Relaxed surfaces of Ti4ON3 (Pm-3m)

Miller indices refer to the conventional cell with roughly a = 4.3 Å. A slab's termination, or an adsorbate's site, needn't be the most stable one. Unless it was free, the lattice is the bulk crystal's, which may come from another functional.

A (100) slab (6 N, 2 O and 8 Ti atoms), relaxed in RPBE with the first 8 atoms held:
16
Lattice="4.2838 0 0 0 4.2838 0 0 0 21.1257" pbc="T T F"
N 0 0 9.492
Ti 2.142 0 9.492
Ti 0 2.142 9.492
O 2.142 2.142 9.492
Ti 0 0 11.634
N 2.142 0 11.634
N 0 2.142 11.634
Ti 2.142 2.142 11.634
N 2.142 0 7.284
N 0 2.142 7.284
Ti 2.142 2.142 7.43
Ti 0 0 7.478
Ti 2.142 0 13.629
Ti 0 2.142 13.629
N 0 0 13.874
O 2.142 2.142 13.859

A (100) slab (6 N, 2 O and 8 Ti atoms), relaxed in RPBE with the first 8 atoms held:
16
Lattice="4.2838 0 0 0 4.2838 0 0 0 21.1257" pbc="T T F"
N 2.142 0 6.034
N 0 2.142 6.034
Ti 0 0 6.228
Ti 2.142 2.142 6.18
N 0 0 8.242
Ti 2.142 0 8.242
Ti 0 2.142 8.242
O 2.142 2.142 8.242
Ti 0 0 10.347
N 2.142 0 10.382
N 0 2.142 10.382
Ti 2.142 2.142 10.513
Ti 2.142 0 12.396
Ti 0 2.142 12.396
N 0 0 12.63
O 2.142 2.142 12.668

A (100) slab (6 N, 2 O and 8 Ti atoms), relaxed in RPBE with the first 8 atoms held:
16
Lattice="4.2838 0 0 0 4.2838 0 0 0 21.1257" pbc="T T F"
N 0 0 6.002
O 2.142 2.142 6.017
Ti 2.142 0 6.246
Ti 0 2.142 6.246
Ti 0 0 8.242
N 2.142 0 8.242
N 0 2.142 8.242
Ti 2.142 2.142 8.242
N 0 0 10.397
Ti 2.142 0 10.405
Ti 0 2.142 10.405
O 2.142 2.142 10.374
Ti 0 0 12.411
Ti 2.142 2.142 12.446
N 2.142 0 12.603
N 0 2.142 12.603

A (100) slab with H added as an adsorbate (1 H, 12 N, 4 O and 16 Ti atoms), relaxed in RPBE with the first 16 atoms held:
33
Lattice="4.2838 4.2838 0 -4.2838 4.2838 0 0 0 21.1257" pbc="T T F"
N 0 0 6.002
O -2.142 2.142 6.017
O 2.142 2.142 6.017
N 0 4.284 6.002
Ti 0 2.142 6.246
Ti -2.142 4.284 6.246
Ti 2.142 4.284 6.246
Ti 0 6.426 6.246
Ti 0 0 8.242
Ti -2.142 2.142 8.242
N 0 2.142 8.242
Ti 2.142 2.142 8.242
N -2.142 4.284 8.242
Ti 0 4.284 8.242
N 2.142 4.284 8.242
N 0 6.426 8.242
N 0 0 10.399
O -2.142 2.142 10.377
Ti 0.005 2.142 10.374
O 2.142 2.143 10.364
Ti -2.142 4.289 10.374
N 0 4.284 10.399
Ti 2.142 4.279 10.374
Ti -0.005 6.426 10.374
Ti -0.001 0.001 12.413
Ti -2.142 2.144 12.435
Ti 0.001 4.285 12.413
N 0.005 2.143 12.562
N -2.142 4.29 12.563
N 2.142 4.28 12.562
N -0.005 6.427 12.562
Ti 2.142 2.142 12.773
H 2.142 2.142 14.505

A (100) slab with H added as an adsorbate (1 H, 12 N, 4 O and 16 Ti atoms), relaxed in RPBE with the first 16 atoms held:
33
Lattice="4.2838 4.2838 0 -4.2838 4.2838 0 0 0 21.1257" pbc="T T F"
N 0 2.142 6.034
N -2.142 4.284 6.034
N 2.142 4.284 6.034
N 0 6.426 6.034
Ti 0 0 6.228
Ti -2.142 2.142 6.18
Ti 2.142 2.142 6.18
Ti 0 4.284 6.228
N 0 0 8.242
O -2.142 2.142 8.242
Ti 0 2.142 8.242
O 2.142 2.142 8.242
Ti -2.142 4.284 8.242
N 0 4.284 8.242
Ti 2.142 4.284 8.242
Ti 0 6.426 8.242
Ti 0 0.039 10.357
N 0 2.142 10.383
Ti 0 4.244 10.357
N -2.142 4.284 10.395
N 2.142 4.284 10.395
N 0 6.426 10.389
Ti -2.127 2.142 10.511
Ti 2.127 2.142 10.512
Ti -2.142 4.284 12.417
Ti 2.142 4.283 12.417
Ti 0 6.426 12.389
Ti 0 2.142 12.608
N -0.001 4.307 12.577
O -2.121 6.426 12.638
O 2.121 6.426 12.636
N -0.001 8.544 12.577
H -0.001 2.142 14.378

A (100) slab (9 N, 3 O and 12 Ti atoms), relaxed in r2SCAN with the first 8 atoms held:
24
Lattice="4.238 0 0 0 4.238 0 0 0 25.295" pbc="T T F"
N 0 0 11.588
Ti 2.119 0 11.588
Ti 0 2.119 11.588
O 2.119 2.119 11.588
Ti 0 0 13.707
N 2.119 0 13.707
N 0 2.119 13.707
Ti 2.119 2.119 13.707
N 0 0 7.245
O 2.119 2.119 7.248
Ti 2.119 0 7.489
Ti 0 2.119 7.489
Ti 2.119 2.119 9.382
Ti 0 0 9.499
N 2.119 0 9.481
N 0 2.119 9.481
N 0 0 15.829
Ti 2.119 0 15.83
Ti 0 2.119 15.83
O 2.119 2.119 15.831
Ti 0 0 17.829
Ti 2.119 2.119 17.868
N 2.119 0 18.012
N 0 2.119 18.012
